Relaxed crystal structures

LiV2O5F (Cm), relaxed in r2SCAN+rVV10:
{"group": "Cm", "cell": {"a": 9.371, "b": 3.522, "c": 6.482, "beta": 114.97}, "sites": [["Li", "2a", 0, 0, 0], ["V", "2a", 0.3168, 0.5, 0.3828], ["V", "2a", 0.6628, 0.5, 0.6397], ["F", "2a", 0.1277, 0.5, 0.112], ["O", "2a", 0.4327, 0.5, 0.2587], ["O", "2a", 0.1587, 0.5, 0.5536], ["O", "2a", 0.8048, 0.5, 0.887], ["O", "2a", 0.4861, 0.5, 0.6782], ["O", "2a", 0.7766, 0.5, 0.4224]]}

VO2(OH) (C2), relaxed in r2SCAN+rVV10:
{"group": "C2", "cell": {"a": 9.188, "b": 3.587, "c": 6.198, "beta": 85.83}, "sites": [["V", "4c", 0.3726, 0.5, 0.3743], ["O", "4c", 0.2927, 0.5209, 0.1243], ["O", "4c", 0.5487, 0.5161, 0.3102], ["O", "4c", 0.1675, 0.5192, 0.5719], ["H", "4c", 0.2676, 0.7389, 0.0311]]}

LiVO3 (C2/m), relaxed in r2SCAN+rVV10:
{"group": "C2/m", "cell": {"a": 9.391, "b": 3.542, "c": 6.853, "beta": 86.31}, "sites": [["Li", "4i", 0.1948, 0, 0.1341], ["V", "4i", 0.3639, 0.5, 0.3687], ["O", "4i", 0.2924, 0.5, 0.1508], ["O", "4i", 0.5378, 0.5, 0.316], ["O", "4i", 0.1741, 0.5, 0.5621]]}

LiV2O6H (P2/c), relaxed in r2SCAN+rVV10:
{"group": "P2/c", "cell": {"a": 6.403, "b": 3.512, "c": 9.354, "beta": 108.17}, "sites": [["Li", "2e", 0, 0.0646, 0.25], ["H", "2a", 0, 0, 0], ["V", "4g", 0.3579, 0.2512, 0.078], ["O", "4g", 0.1074, 0.1992, 0.9439], ["O", "4g", 0.29, 0.242, 0.2337], ["O", "4g", 0.5595, 0.255, 0.9344]]}
